Relaxed structures from a DFT study of interstitial F in amorphous In-Zn oxide (In:Zn = 5:1)

They can include metastable forms and reference structures, such as a clean host or a free molecule. Learned potentials proposed many of the starting structures, and made any amorphous part.

A periodic cell (FIn60O102Zn12, charge -1), relaxed in r2SCAN:
175
Lattice="13.2563 0 0 0 13.2563 0 0 0 13.2563" pbc="T T T"
O 3.224 12.303 0.01
O 10.055 1.545 0.137
O 2.392 2.003 0.11
In 11.857 6.152 0.178
In 1.543 8.319 0.194
In 0.913 3.534 0.706
O 10.775 11.959 0.664
O 7.342 7.367 0.86
O 11.401 8.195 0.926
In 11.888 0.65 0.962
In 4.008 5.284 1.03
O 9.841 6.046 1.016
O 3.117 9.68 0.986
O 7.743 3.67 1.123
O 0.245 9.861 1.064
In 4.203 1.213 1.17
Zn 9.359 8.162 1.198
O 0.683 13.055 1.188
O 2.757 6.982 1.262
In 1.779 11.289 1.392
In 6.339 11.15 1.546
In 9.245 2.305 1.925
O 13.051 2.26 1.908
O 2.352 4.286 1.946
O 4.826 3.249 1.967
O 12.975 5.186 1.984
O 5.292 12.914 2.37
Zn 1.421 6.001 2.615
In 3.649 8.471 2.579
O 10.536 0.677 2.705
O 7.965 11.758 2.667
O 10.378 3.795 2.773
O 4.836 6.541 2.769
In 12.366 8.631 2.837
O 5.71 9.372 2.754
In 10.08 11.768 2.757
O 2.998 1.269 2.896
In 6.78 7.276 2.884
In 6.613 3.699 3.01
O 0.995 7.839 3.032
In 0.907 0.792 3.078
O 8.764 7.839 3.078
O 10.676 9.835 3.061
O 7.6 1.861 3.184
In 9.673 5.77 3.151
O 2.513 11.21 3.343
In 12.324 3.716 3.373
O 7.613 5.421 3.511
In 3.355 3.375 3.574
O 12.774 12.451 3.581
In 7.014 13.243 3.77
O 11.244 7.166 4.049
In 3.788 12.801 4.093
O 2.503 5.339 4.301
O 12.88 1.93 4.494
O 5.13 4.128 4.58
O 3.286 8.398 4.63
In 11.378 0.415 4.739
In 9.712 8.792 4.684
In 0.851 11.31 4.711
In 4.191 6.461 4.838
In 6.052 9.704 4.82
O 10.133 12.07 4.83
Zn 1.375 8.061 4.949
O 13.09 9.421 4.895
O 5.471 11.673 4.906
O 1.852 13.206 4.942
F 10.147 4.877 5.096
O 2.224 2.784 5.288
O 12.766 4.624 5.307
O 8.024 9.911 5.276
O 5.917 7.704 5.356
O 4.756 0.882 5.524
O 7.779 0.07 5.689
In 11.68 6.412 5.984
O 7.964 3.591 6.092
In 1.507 4.69 6.051
In 0.786 1.266 6.163
O 10.525 1.767 6.191
O 9.519 7.146 6.212
In 6.074 4.375 6.393
O 1.226 6.737 6.421
In 8.963 11.447 6.398
Zn 11.646 3.397 6.515
O 10.312 9.718 6.636
O 12.613 12.967 6.6
In 3.577 2.095 6.731
O 1.234 10.752 6.703
In 8.479 1.765 6.81
In 5.904 12.807 6.757
O 4.356 5.852 6.866
In 12.414 9.728 6.906
In 8.986 5.223 6.988
O 10.996 4.915 7.537
O 7.067 5.832 7.497
O 12.187 7.747 7.535
O 12.951 2.419 7.563
In 5.681 7.414 7.555
O 4.999 3.186 7.703
O 7.289 11.54 7.745
O 2.245 0.89 7.787
O 2.247 3.793 7.844
In 9.097 8.289 7.881
In 2.856 10.293 7.865
O 4.469 11.74 7.925
In 11.319 0.748 8.028
O 6.913 0.974 8.049
O 9.982 12.187 8.197
Zn 0.503 12.257 8.151
O 7.093 8.689 8.338
In 0.764 7.082 8.419
O 4.351 8.889 8.385
O 9.498 1.504 8.742
In 3.803 4.88 8.742
O 12.558 10.728 8.75
O 1.608 8.876 9.039
In 1.126 2.111 9.124
O 7.627 3.609 9.108
O 9.225 6.325 9.058
In 6.102 10.399 9.095
O 1.942 11.571 9.317
In 8.25 12.942 9.296
O 12.901 0.458 9.393
In 5.987 2.32 9.384
O 13.085 5.747 9.637
O 5.328 6.166 9.622
O 9.601 9.169 9.642
In 11.072 5.436 9.678
O 2.497 6.311 9.725
In 3.651 12.698 9.725
In 10.737 10.829 9.752
In 7.37 5.589 9.887
O 5.354 0.498 10.213
In 3.376 8.21 10.187
O 4.585 3.609 10.329
O 10.945 3.462 10.398
O 7.524 11.291 10.432
In 9.029 2.751 10.48
In 0.633 10.239 10.499
O 4.497 10.794 10.492
O 2.485 0.947 10.678
O 1.19 3.311 10.772
O 10.407 12.486 10.991
O 8.062 0.969 11.104
Zn 12.254 13.057 11.096
O 11.904 9.69 11.237
In 1.13 5.428 11.264
In 9.589 7.997 11.306
Zn 12.404 2.911 11.463
Zn 4.644 5.772 11.478
O 7.7 7.015 11.491
In 3.238 2.764 11.607
O 10.755 6.359 11.583
O 7.866 4.145 11.656
O 2.202 9.346 11.675
O 0.329 11.837 11.847
Zn 6.298 0.274 11.878
O 4.526 7.798 11.867
Zn 7.716 10.558 12.166
O 12.777 1.243 12.344
O 2.981 4.845 12.329
In 4.003 10.376 12.443
In 1.521 0.216 12.456
O 0.386 6.956 12.512
O 12.881 4.391 12.613
Zn 6.277 7.957 12.627
In 9.243 13.078 12.608
O 5.274 1.782 12.73
O 9.248 9.466 12.826
Zn 6.435 3.303 12.917
O 5.693 5.18 13.043
O 6.019 9.972 13.09
O 7.324 12.377 13.132
In 8.062 5.545 13.237
In 11.633 10.119 13.222

A periodic cell (FIn60O102Zn12, charge -1), relaxed in HSE06:
175
Lattice="13.2563 0 0 0 13.2563 0 0 0 13.2563" pbc="T T T"
O 2.405 2.014 0.097
O 10.062 1.516 0.164
In 11.863 6.162 0.171
In 1.55 8.316 0.208
In 0.909 3.542 0.725
O 10.795 11.934 0.68
O 7.34 7.33 0.836
O 11.403 8.211 0.932
In 11.902 0.635 0.975
In 3.991 5.281 1.024
O 9.855 6.045 1.012
O 3.12 9.671 0.995
O 7.764 3.685 1.135
O 0.265 9.859 1.052
In 4.225 1.28 1.19
Zn 9.361 8.161 1.182
O 0.69 13.057 1.197
O 2.77 6.987 1.283
In 1.783 11.288 1.384
In 6.353 11.168 1.536
In 9.261 2.303 1.927
O 13.065 2.253 1.913
O 2.361 4.283 1.948
O 4.836 3.289 1.964
O 12.982 5.154 1.984
O 5.308 12.927 2.365
Zn 1.422 5.994 2.623
In 3.708 8.468 2.553
O 10.548 0.666 2.705
O 7.967 11.765 2.662
O 10.382 3.795 2.781
O 4.844 6.557 2.823
In 6.784 7.257 2.838
O 5.742 9.371 2.751
In 10.078 11.766 2.765
O 3.015 1.293 2.894
In 12.332 8.631 2.852
In 6.627 3.689 3.015
In 0.922 0.797 3.08
In 9.66 5.764 3.135
O 0.911 7.793 3.051
O 8.745 7.843 3.063
O 10.668 9.841 3.096
O 7.611 1.853 3.156
O 2.5 11.277 3.33
In 12.324 3.711 3.373
O 7.611 5.422 3.497
In 3.378 3.402 3.586
O 12.79 12.475 3.601
In 7.026 13.246 3.762
O 11.193 7.164 4.05
In 3.793 12.822 4.087
O 2.548 5.345 4.303
O 12.869 1.947 4.49
O 5.175 4.008 4.589
O 3.249 8.447 4.564
In 11.382 0.418 4.734
In 9.685 8.779 4.682
In 0.87 11.341 4.722
In 6.066 9.724 4.809
O 10.111 12.101 4.83
In 4.142 6.56 4.89
Zn 1.351 8.082 4.942
O 13.098 9.467 4.891
O 5.468 11.676 4.897
O 1.854 13.244 4.935
F 10.117 4.879 5.098
O 2.219 2.808 5.276
O 12.768 4.656 5.311
O 8.027 9.91 5.275
O 5.835 7.786 5.452
O 4.722 0.85 5.559
O 7.756 0.083 5.681
In 1.515 4.715 6.034
In 11.616 6.395 5.969
In 0.77 1.287 6.15
O 10.517 1.756 6.188
O 7.959 3.588 6.151
O 9.496 7.145 6.237
In 6.064 4.376 6.394
O 1.406 6.762 6.444
In 8.969 11.441 6.394
Zn 11.639 3.401 6.52
O 10.306 9.705 6.629
O 12.614 12.98 6.59
In 3.557 2.104 6.712
O 1.267 10.762 6.699
In 8.473 1.751 6.81
In 5.9 12.798 6.754
O 4.383 5.838 6.859
In 12.405 9.73 6.886
In 8.969 5.223 7.015
O 12.268 7.729 7.426
O 10.977 4.918 7.539
O 7.057 5.831 7.497
O 12.934 2.416 7.559
In 5.677 7.41 7.601
O 4.981 3.175 7.688
O 7.288 11.53 7.719
O 2.214 0.923 7.762
O 2.233 3.816 7.821
In 9.065 8.295 7.883
In 2.862 10.298 7.885
In 11.311 0.734 8.011
O 4.484 11.733 7.956
O 6.912 0.955 8.056
Zn 0.509 12.251 8.14
O 9.975 12.175 8.202
In 0.793 7.085 8.39
O 7.088 8.687 8.382
O 4.342 8.888 8.42
O 9.498 1.496 8.728
In 3.789 4.871 8.726
O 12.561 10.713 8.726
In 1.1 2.1 9.106
O 7.583 3.586 9.144
O 9.211 6.297 9.071
O 1.607 8.876 9.05
In 6.095 10.413 9.089
O 1.958 11.575 9.318
In 8.247 12.931 9.283
O 12.885 0.454 9.373
In 5.947 2.305 9.363
O 13.065 5.818 9.642
O 5.326 6.126 9.616
O 9.69 9.117 9.621
In 11.068 5.433 9.688
O 2.497 6.303 9.729
In 10.756 10.816 9.748
In 3.666 12.683 9.77
In 7.359 5.563 9.897
O 5.352 0.509 10.234
In 3.354 8.2 10.196
O 4.532 3.581 10.309
O 10.914 3.475 10.42
O 7.546 11.267 10.398
In 9.012 2.739 10.463
In 0.652 10.249 10.499
O 4.521 10.815 10.522
O 2.475 0.942 10.678
O 1.153 3.317 10.729
O 10.438 12.447 11.005
O 8.107 0.942 11.098
Zn 12.277 13.054 11.092
O 11.946 9.725 11.241
In 1.104 5.436 11.253
In 9.561 7.974 11.289
Zn 12.378 2.911 11.486
Zn 4.612 5.758 11.469
O 7.695 6.992 11.479
In 3.16 2.786 11.572
O 10.762 6.373 11.584
O 7.875 4.141 11.665
O 2.204 9.331 11.683
O 4.523 7.783 11.848
O 0.367 11.853 11.829
Zn 6.336 0.293 11.889
Zn 7.704 10.554 12.15
O 2.94 4.844 12.322
O 12.772 1.237 12.355
In 3.994 10.368 12.449
In 1.532 0.217 12.468
O 0.401 6.943 12.548
O 12.895 4.393 12.618
Zn 6.273 7.939 12.61
In 9.279 13.063 12.6
O 5.335 1.756 12.783
O 9.232 9.432 12.795
Zn 6.435 3.32 12.94
O 5.658 5.178 13.04
O 6.007 9.977 13.104
O 7.375 12.351 13.117
In 8.087 5.529 13.229
In 11.658 10.114 13.218
O 3.191 12.257 13.243
